Relaxed structures: amorphous Ti81Bi19 oxide

A learned potential made each cell by melting and quenching, and DFT then relaxed it at 0 K.

A cell of the glass, with its volume free (Bi6O65Ti28), relaxed in r2SCAN+rVV10:
99
Lattice="10.5745 0 0 0 10.5745 0 0 0 10.5745" pbc="T T T"
O 8.84 6.21 0.138
O 6.046 1.696 0.177
O 9.298 1.664 0.325
Ti 2.071 3.641 0.392
O 0.207 3.926 0.564
O 0.097 9.746 0.569
O 4.038 7.238 0.737
O 6.307 5.513 0.779
Ti 1.7 0.08 0.936
O 3.639 0.807 0.882
O 1.323 7.182 1.272
O 8.528 4.043 1.444
Ti 9.796 2.62 1.814
O 5.304 3.437 1.755
Ti 7.978 5.9 1.769
Ti 4.911 1.521 1.915
O 0.997 1.722 1.99
O 2.543 3.932 2.089
O 7.642 7.757 2.123
Bi 8.785 9.713 2.248
Bi 4.639 5.708 2.363
O 1.911 10.076 2.57
O 8.658 1.461 2.787
O 9.646 6.108 2.844
O 5.622 0.215 2.961
Ti 0.775 7.175 2.991
O 3.731 1.905 3.341
O 5.082 7.821 3.27
Ti 1.965 2.574 3.391
O 0.141 3.427 3.427
O 6.705 5.772 3.365
O 10.398 8.692 3.615
O 2.327 7.947 3.751
Ti 6.835 7.569 3.948
O 8.291 3.805 4.142
Ti 9.851 4.822 4.189
O 7.846 9.152 4.256
O 1.005 5.881 4.394
Ti 1.744 9.748 4.363
O 6.288 2.097 4.515
Ti 8.084 2.07 4.464
O 3.921 5.846 4.565
Ti 4.962 0.656 4.691
O 1.651 1.083 4.731
Ti 3.995 7.887 4.798
O 3.58 9.775 4.916
O 9.305 0.408 5.137
O 2.148 3.601 5.115
O 8.31 6.995 5.235
Ti 9.33 8.74 5.447
Ti 2.462 5.442 5.612
Bi 5.384 3.887 5.714
O 5.701 7.866 5.69
O 4.022 1.877 5.899
O 0.72 9.153 5.908
O 9.789 4.728 6.036
O 5.975 10.479 5.978
O 2.79 7.375 6.211
Ti 2.258 2.006 6.316
O 8.283 2.358 6.349
O 0.219 2.042 6.77
O 7.187 4.727 6.846
Ti 9.205 0.82 6.876
O 3.764 4.769 6.91
O 9.901 7.481 6.922
Ti 8.391 6.165 7.01
Ti 6.473 9.032 6.986
O 8.371 9.538 6.957
Ti 1.17 7.615 7.143
O 1.329 5.69 7.221
Ti 0.168 4.141 7.478
O 5.695 2.748 7.63
O 2.311 0.743 7.757
Ti 7.365 3.086 7.864
O 1.887 3.298 7.945
O 7.267 7.318 7.863
O 10.255 0.123 8.446
O 7.809 1.192 8.391
O 9.455 5.343 8.418
O 5.406 9.289 8.421
Ti 0.778 1.622 8.663
Ti 3.499 4.948 8.733
O 3.614 6.878 8.842
O 10.008 3.067 8.85
O 1.11 7.95 8.909
O 5.337 5.083 9.139
Bi 3.998 0.363 9.221
Bi 9.646 8.819 9.433
O 7.523 3.584 9.693
Bi 5.694 7.172 9.717
O 3.847 3.429 10.042
O 2.148 5.289 10.082
Ti 7.731 1.087 10.189
O 1.671 1.753 10.219
Ti 9.25 4.465 10.185
O 2.698 9.444 10.237
Ti 2.488 7.465 10.385
Ti 5.723 3.733 10.565
O 7.844 9.913 10.567

A cell of the glass, with its volume free (Bi8O68Ti28), relaxed in r2SCAN+rVV10:
104
Lattice="10.918 0 0 0 10.918 0 0 0 10.918" pbc="T T T"
Ti 2.885 2.862 0.135
O 10.608 8.575 0.094
Ti 8.751 9.062 0.066
O 6.856 9.762 0.092
O 10.454 2.541 0.207
Bi 0.392 0.538 0.397
Ti 8.44 2.625 0.398
O 8.948 4.534 0.428
Ti 5.97 0.491 0.468
O 4.295 1.514 0.807
O 6.025 5.689 0.85
O 9.077 10.719 0.936
Ti 1.287 8.144 1.003
O 2.248 9.725 1.196
O 4.661 10.046 1.198
Bi 6.099 7.935 1.29
O 7.127 1.602 1.4
O 2.357 6.677 1.372
O 1.908 1.468 1.765
O 2.905 3.933 1.756
O 0.403 4.706 1.761
Bi 5.17 4.068 1.955
O 8.782 8.473 2.017
Ti 3.533 0.383 2.08
O 9.137 2.861 2.382
O 10.815 0.129 2.575
O 0.417 7.85 2.594
Ti 2.278 5.472 2.707
Ti 8.919 10.289 2.798
O 4.899 1.059 3.181
O 9.299 5.709 3.222
O 7.076 9.988 3.159
Ti 10.316 4.116 3.294
O 4.121 5.483 3.31
Ti 9.744 7.579 3.346
O 6.816 4.504 3.426
Ti 1.008 1.025 3.667
Bi 7.586 2.369 3.8
O 2.758 0.221 3.91
O 5.19 8.076 3.968
O 1.004 4.992 4.108
O 8.865 0.681 4.28
O 9.526 9.273 4.303
O 0.34 2.623 4.35
O 2.455 6.981 4.384
O 7.901 7.378 4.395
Ti 7.817 5.486 4.562
Ti 6.529 9.125 4.643
O 8.985 3.826 4.841
Ti 4.383 0.867 4.95
Ti 4.337 6.714 4.879
O 10.552 7.119 5.141
O 0.546 0.081 5.165
O 4.407 2.682 5.398
O 5.706 10.601 5.397
O 5.893 5.794 5.552
Ti 1.25 6.228 5.62
Ti 9.647 10.87 5.827
Bi 2.087 9.503 5.893
Ti 9.062 7.803 6.132
Ti 0.124 3.14 6.311
O 3.041 5.298 6.35
O 7.453 8.797 6.349
O 3.355 0.268 6.448
O 8.258 5.788 6.413
O 4.047 7.884 6.363
O 10.119 1.532 6.709
O 0.149 4.993 6.653
O 10.121 9.327 6.711
O 1.817 2.834 6.811
Ti 3.611 3.481 6.795
O 8.086 0.348 7.123
O 1.519 7.436 7.138
Ti 6.509 5.585 7.372
O 7.003 2.894 7.775
O 9.59 7.205 7.778
O 9.779 3.459 7.947
O 4.987 4.497 7.879
O 1.512 10.331 7.902
Ti 8.571 1.988 7.99
O 4.079 2.168 8.109
Ti 9.653 5.337 8.056
Bi 3.595 6.7 8.105
O 5.893 7.038 8.077
Bi 6.909 9.816 8.215
Ti 2.904 0.58 8.374
Bi 0.195 8.582 8.652
O 7.841 5.319 8.82
Ti 5.626 2.877 9.11
O 3.972 10.232 9.145
O 8.796 9.424 9.184
O 10.576 5.631 9.571
O 5.972 1.11 9.683
O 8.631 1.607 9.739
O 2.195 1.362 9.911
O 2.132 8.193 10.055
O 4.342 3.622 10.345
O 1.669 3.981 10.252
O 6.9 3.52 10.52
O 4.736 7.872 10.551
Ti 3.578 9.199 10.601
Ti 7.545 5.444 10.65
Ti 0.052 4.334 10.908
O 7.819 7.295 10.872

A cell of the glass, with its volume free (Bi6O65Ti28), relaxed in r2SCAN+rVV10:
99
Lattice="10.675 0 0 0 10.675 0 0 0 10.675" pbc="T T T"
Ti 3.678 4.219 0.069
O 1.667 4.227 0.213
O 5.492 4.554 0.154
O 9.879 3.071 0.298
O 10.441 6.082 0.514
O 1.923 7.174 0.769
O 1.551 1.286 0.879
Ti 6.685 5.59 0.999
Bi 7.09 10.142 1.137
O 7.345 1.542 1.215
O 8.07 4.331 1.151
Ti 0.278 10.602 1.437
Ti 1.295 5.497 1.493
Ti 3.702 7.466 1.47
O 5.511 7.081 1.601
O 10.276 8.633 1.646
O 3.35 5.505 1.664
Ti 8.706 2.525 1.768
O 3.699 3.086 1.819
O 5.085 10.477 1.859
O 9.924 1.19 2.252
O 7.795 6.948 2.29
O 6.142 4.909 2.738
O 3.207 8.691 2.699
O 0.578 4.316 2.751
Bi 1.981 2.178 2.931
O 8.023 9.571 3.046
O 1.214 10.29 2.994
Ti 4.31 4.338 3.087
O 1.22 6.702 3.215
Ti 9.048 7.989 3.157
Ti 4.44 10.035 3.402
O 8.317 3.034 3.514
Ti 6.272 6.836 3.56
Ti 1.397 8.546 3.736
O 4.352 6.233 3.97
O 5.543 8.535 3.982
O 3.526 0.884 4.096
O 5.324 3.044 4.131
O 9.423 6.079 4.103
O 2.912 3.862 4.191
Ti 0.387 5.347 4.341
O 5.814 0.213 4.546
O 10.412 8.59 4.516
Ti 7.104 3.724 4.586
O 7.775 7.744 4.716
O 6.746 5.582 4.941
Ti 7.076 9.545 4.99
O 2.488 8.388 5.19
Ti 4.908 1.644 5.33
O 0.599 3.615 5.306
O 8.334 0.007 5.531
Ti 3.433 6.761 5.487
O 1.897 5.819 5.604
Bi 10.248 0.652 5.788
O 6.665 2.424 5.924
Ti 8.348 6.135 5.873
O 8.478 4.18 6.011
Ti 2.461 3.938 6.108
O 4.106 4.848 6.347
O 10.26 5.807 6.379
O 3.39 2.312 6.465
O 6.341 9.116 6.658
Ti 10.326 4.015 6.992
O 5.19 0.806 7.116
O 9.695 2.178 7.175
O 4.112 7.072 7.153
O 8.549 7.44 7.21
Bi 0.153 7.912 7.269
O 6.872 5.595 7.502
O 10.207 10.116 7.551
O 1.416 3.885 7.656
Bi 7.546 2.693 7.844
Ti 5.07 5.25 7.894
Ti 5.914 10.033 8.111
O 5.245 3.407 8.248
Ti 4.053 1.846 8.269
O 7.551 0.525 8.377
O 4.113 9.245 8.35
O 2.501 0.674 8.58
O 9.565 4.439 8.699
Ti 7.319 7.063 8.712
Ti 3.569 7.405 8.919
O 1.75 7.645 8.878
Ti 8.925 9.976 8.972
O 5.575 6.903 9.115
O 7.244 8.956 9.223
O 3.588 5.498 9.275
O 9.864 8.193 9.281
O 4.829 0.556 9.636
O 3.261 2.767 9.729
Ti 3.305 10.19 9.733
Bi 1.021 2.405 9.769
O 7.889 6.14 10.184
Ti 9.331 4.812 10.484
O 9.476 10.624 10.508
O 3.873 8.437 10.589
O 1.401 9.655 10.639
Ti 0.498 8.076 10.655

A cell of the glass, with its volume free (Bi6O65Ti28), relaxed in r2SCAN+rVV10:
99
Lattice="10.6523 0 0 0 10.6523 0 0 0 10.6523" pbc="T T T"
O 9.706 6.548 0.039
Bi 1.552 2.993 0.062
O 9.029 9.107 0.21
O 10.002 1.426 0.267
Ti 2.723 10.109 0.279
O 6.098 6.822 0.35
O 7.649 2.852 0.603
Ti 4.709 5.231 0.801
Ti 5.196 8.378 0.972
Ti 5.868 0.81 1.157
Ti 10.641 8.931 1.154
O 2.061 0.955 1.285
O 10.185 3.772 1.342
O 3.453 3.996 1.299
O 1.37 5.998 1.344
O 4.415 10.302 1.374
O 1.802 8.458 1.488
Ti 9.056 2.214 1.621
O 3.835 6.793 1.581
O 8.177 5.461 1.699
Ti 10.226 5.511 1.679
O 7.713 0.635 1.902
O 5.709 4.919 2.351
O 9.777 7.557 2.399
O 10.413 10.149 2.374
O 5.463 2.011 2.47
O 5.892 8.553 2.643
Ti 1.199 0.881 2.884
Ti 2.354 7.038 2.924
O 10.334 1.911 3.115
Bi 8.194 9.7 3.242
O 7.94 3.009 3.323
Ti 7.301 4.764 3.281
Bi 3.916 3.725 3.435
O 10.31 5.297 3.598
O 2.401 2.133 3.669
O 3.464 8.171 3.806
O 2.572 5.498 3.956
Ti 9.746 6.943 4.079
O 1.865 10.411 4.13
Ti 6.278 1.827 4.226
O 6.35 10.613 4.229
O 7.913 6.225 4.33
O 1.01 7.594 4.273
Ti 5.092 9.08 4.337
O 6.164 3.979 4.794
O 9.238 0.031 4.911
O 4.624 1.863 4.951
Ti 2.922 1.022 5.212
Bi 9.739 2.217 5.288
O 5.886 7.994 5.372
Ti 2.254 8.752 5.404
O 3.799 9.955 5.545
O 9.259 8.022 5.611
O 1.241 1.771 5.87
O 7.275 1.925 5.921
Bi 1.51 5.681 5.923
O 2.683 7.348 6.442
O 0.894 9.491 6.377
Bi 7.419 6.973 6.513
Ti 9.76 9.691 6.482
Ti 6.639 3.779 6.599
O 8.155 4.714 6.602
O 0.097 3.637 6.934
O 2.806 4.324 7.012
O 3.211 1.461 7.08
O 5.538 5.319 7.236
O 9.614 0.807 7.272
O 7.77 9.575 7.286
Ti 7.564 0.753 7.481
Ti 1.738 2.667 7.486
O 10.008 6.182 7.729
O 5.79 0.452 7.883
O 5.387 3.017 7.953
O 7.929 2.758 8.19
Ti 9.566 4.356 8.207
Ti 4.264 4.579 8.359
Ti 4.402 1.385 8.533
O 9.929 9.201 8.451
O 0.907 1.645 8.847
Ti 10.076 7.419 9.025
O 3.106 3.024 9.065
O 7.972 7.469 9.097
Ti 10.253 0.425 9.342
O 8.221 0.482 9.315
O 0.167 4.197 9.413
O 3.301 0.301 9.526
O 7.999 4.804 9.475
O 1.184 7.417 9.478
Ti 7.802 9.324 9.524
Ti 6.858 3.108 9.692
O 3.473 5.726 9.749
O 5.524 4.409 9.996
O 5.561 1.69 10.241
O 3.652 8.467 10.39
O 0.827 9.978 10.364
Ti 7.822 6.175 10.598
Ti 2.471 7.005 10.636
O 6.366 9.519 10.633

A cell of the glass, with its volume free (Bi6O63Ti27), relaxed in r2SCAN+rVV10:
96
Lattice="10.4707 0 0 0 10.4707 0 0 0 10.4707" pbc="T T T"
O 6.26 3.791 0.236
Bi 3.554 4.997 0.443
Ti 3.673 8.766 0.351
O 2.319 10.435 0.412
Ti 8.779 1.473 0.456
Ti 6.848 7.164 0.524
O 8.629 7.793 0.517
O 3.946 2.243 0.625
O 0.202 1.842 0.917
O 8.041 5.423 0.891
Ti 5.723 2.097 1.115
O 1.671 4.238 1.165
O 3.05 7 1.162
Ti 0.674 10.33 1.413
Bi 10.068 6.181 1.644
O 0.229 8.646 1.594
O 6.732 8.751 1.623
O 5.764 6.195 1.794
O 9.169 0.123 1.861
O 7.956 2.515 1.925
Ti 6.674 4.636 1.996
Ti 8.616 8.861 2.081
O 4.182 8.983 2.123
O 5.721 0.782 2.511
O 5.58 3.222 2.634
Bi 1.291 2.781 2.843
O 9.975 4.211 2.827
Ti 3.639 7.181 2.921
O 1.528 0.179 2.996
O 9.04 7.309 3.161
Ti 5.766 9.449 3.161
O 3.602 5.341 3.296
Ti 8.641 3.045 3.546
O 7.545 4.654 3.63
O 2.234 7.885 3.724
O 7.557 9.383 3.82
O 3.634 2.606 4.035
Ti 5.355 1.85 4.177
O 5.087 7.796 4.158
O 10.059 2.171 4.335
Ti 1.749 9.542 4.474
O 4.779 10.444 4.547
O 7.259 1.762 4.667
O 1.524 4.098 4.776
Ti 3.483 4.259 4.793
O 0.12 9.16 4.884
Bi 8.728 8.237 5.248
O 5.395 4.058 5.491
O 2.139 0.715 5.705
O 8.611 3.484 5.749
Bi 7.224 5.177 5.81
Ti 0.066 3.767 5.864
O 3.526 6.003 5.884
Ti 4.42 7.539 5.922
O 3.087 8.904 5.928
O 9.754 5.661 5.962
O 4.955 1.768 6.133
Ti 8.369 1.548 6.189
Ti 4.08 0.205 6.336
O 8.7 10.148 6.525
O 6.177 7.294 6.623
O 3.212 3.632 6.728
O 10.278 2.025 6.912
Ti 1.293 0.919 7.33
O 5.399 9.823 7.342
Ti 4.991 3.383 7.401
O 0.901 4.418 7.397
O 1.509 6.941 7.367
O 7.322 1.488 7.627
Ti 2.764 5.274 7.622
Ti 10.279 6.176 7.607
O 0.625 9.739 7.729
O 6.818 4.135 7.829
O 9.346 7.774 7.785
O 4.045 7.66 7.858
Ti 2.265 8.579 7.917
O 2.99 0.026 7.981
Ti 9.08 9.53 8.271
O 4.39 4.837 8.437
Ti 5.893 7.921 8.36
O 4.863 1.943 8.639
Ti 6.161 0.507 8.749
O 7.232 9.261 8.82
O 1.881 2.002 8.856
O 9.354 5.303 8.959
O 6.88 6.47 9.203
Ti 7.666 4.537 9.447
O 2.088 5.319 9.368
O 2.278 8.318 9.624
O 9.443 0.179 9.659
Bi 0.562 3.562 9.733
Ti 3.307 1.086 9.78
O 8.693 2.999 9.838
O 4.666 10.242 9.95
O 5.165 7.816 10.181
O 6.906 1.07 10.435
